Relaxed surfaces of TiLiO2 (I41/amd)

Miller indices refer to the conventional cell with roughly a = 4.0 Å, c = 8.6 Å. A slab's termination, or an adsorbate's site, needn't be the most stable one. Unless it was free, the lattice is the bulk crystal's, which may come from another functional.

A (001) slab (8 Li, 16 O and 8 Ti atoms), relaxed in RPBE:
32
Lattice="5.8025 0 0 0 5.8025 0 0 0 21.2036" pbc="T T F"
O 0 0 7.312
Li 4.352 1.451 7.299
O 2.901 2.901 7.312
Li 1.451 4.352 7.299
O 2.901 0 7.361
O 0 2.901 7.361
Ti 1.451 1.451 7.533
Ti 4.352 4.352 7.533
Li 0 0 9.523
Ti 2.901 0 9.481
O 1.451 1.451 9.514
Ti 0 2.901 9.481
Li 2.901 2.901 9.523
O 4.352 4.352 9.514
O 4.352 1.451 9.555
O 1.451 4.352 9.555
O 2.901 0 11.648
O 0 2.901 11.648
O 0 0 11.689
Li 1.451 1.451 11.681
Ti 4.352 1.451 11.723
O 2.901 2.901 11.689
Ti 1.451 4.352 11.723
Li 4.352 4.352 11.681
Ti 0 0 13.671
Ti 2.901 2.901 13.671
O 4.352 1.451 13.842
O 1.451 4.352 13.842
Li 2.901 0 13.905
O 1.451 1.451 13.891
Li 0 2.901 13.905
O 4.352 4.352 13.891

A (001) slab with H added as an adsorbate (1 H, 16 Li, 32 O and 16 Ti atoms), relaxed in RPBE with the first 32 atoms held:
65
Lattice="5.8025 5.8025 0 -5.8025 5.8025 0 0 0 21.2036" pbc="T T F"
Li -1.451 1.451 6.049
Li -4.352 4.352 6.049
Li 1.451 4.352 6.049
Li -1.451 7.253 6.049
O 0 0 6.062
O -2.901 2.901 6.062
O 0 2.901 6.111
O 2.901 2.901 6.062
O -2.901 5.803 6.111
O 0 5.803 6.062
O 2.901 5.803 6.111
O 0 8.704 6.111
Ti 1.451 1.451 6.283
Ti -1.451 4.352 6.283
Ti 4.352 4.352 6.283
Ti 1.451 7.253 6.283
Ti 0 2.901 8.231
Ti -2.901 5.803 8.231
Ti 2.901 5.803 8.231
Ti 0 8.704 8.231
Li 0 0 8.273
O -1.451 1.451 8.305
O 1.451 1.451 8.264
Li -2.901 2.901 8.273
Li 2.901 2.901 8.273
O -4.352 4.352 8.305
O -1.451 4.352 8.264
O 1.451 4.352 8.305
O 4.352 4.352 8.264
Li 0 5.803 8.273
O -1.451 7.253 8.305
O 1.451 7.253 8.264
O 0 0 10.44
Li 1.455 1.455 10.44
O -2.901 2.901 10.442
O 0 2.9 10.388
O 2.901 2.901 10.431
Li 4.348 4.348 10.44
O -2.903 5.803 10.388
O 0 5.803 10.442
O 2.903 5.802 10.388
O 0 8.705 10.388
Ti -1.453 1.453 10.48
Ti -4.35 4.35 10.48
Li -1.426 4.377 10.506
Ti 1.432 4.371 10.468
Ti -1.432 7.234 10.468
Li 1.426 7.228 10.506
Ti 0 0 12.42
Ti -2.901 2.901 12.426
Ti 2.901 2.901 12.415
O -1.447 1.447 12.588
O 1.453 1.453 12.636
O -1.474 4.329 12.629
O 4.35 4.35 12.636
O -4.355 4.355 12.588
O 1.45 4.352 12.574
O -1.45 7.253 12.574
O 1.474 7.276 12.629
Li -0.003 2.91 12.732
Li -2.893 5.799 12.732
Ti 0 5.803 12.691
Li 2.893 5.806 12.732
Li 0.003 8.695 12.732
H 0 5.803 14.447

A (001) slab (16 Li, 32 O and 16 Ti atoms), relaxed in RPBE with the first 32 atoms held:
64
Lattice="5.8025 5.8025 0 -5.8025 5.8025 0 0 0 21.2036" pbc="T T F"
Li -1.451 1.451 6.049
Li -4.352 4.352 6.049
Li 1.451 4.352 6.049
Li -1.451 7.253 6.049
O 0 0 6.062
O -2.901 2.901 6.062
O 0 2.901 6.111
O 2.901 2.901 6.062
O -2.901 5.803 6.111
O 0 5.803 6.062
O 2.901 5.803 6.111
O 0 8.704 6.111
Ti 1.451 1.451 6.283
Ti -1.451 4.352 6.283
Ti 4.352 4.352 6.283
Ti 1.451 7.253 6.283
Ti 0 2.901 8.231
Ti -2.901 5.803 8.231
Ti 2.901 5.803 8.231
Ti 0 8.704 8.231
Li 0 0 8.273
O -1.451 1.451 8.305
O 1.451 1.451 8.264
Li -2.901 2.901 8.273
Li 2.901 2.901 8.273
O -4.352 4.352 8.305
O -1.451 4.352 8.264
O 1.451 4.352 8.305
O 4.352 4.352 8.264
Li 0 5.803 8.273
O -1.451 7.253 8.305
O 1.451 7.253 8.264
O 0 0 10.439
Li 1.45 1.45 10.43
O -2.901 2.901 10.437
O 0 2.901 10.399
O 2.901 2.901 10.44
Li -1.451 4.352 10.428
Li 4.352 4.352 10.43
O -2.902 5.803 10.399
O 0 5.803 10.435
O 2.902 5.802 10.399
Li 1.451 7.254 10.428
O 0 8.704 10.399
Ti -1.451 1.451 10.477
Ti -4.352 4.352 10.477
Ti 1.45 4.353 10.476
Ti -1.45 7.253 10.476
Ti 0 0 12.422
Ti -2.901 2.901 12.421
Ti 2.901 2.901 12.422
Ti 0 5.803 12.42
O -1.451 1.451 12.597
O 1.45 1.45 12.64
Li 0 2.901 12.649
O -4.352 4.352 12.597
O -1.451 4.352 12.639
O 1.451 4.351 12.596
O 4.352 4.352 12.64
Li -2.901 5.803 12.649
Li 2.901 5.802 12.649
O -1.451 7.254 12.596
O 1.451 7.253 12.639
Li 0 8.704 12.649
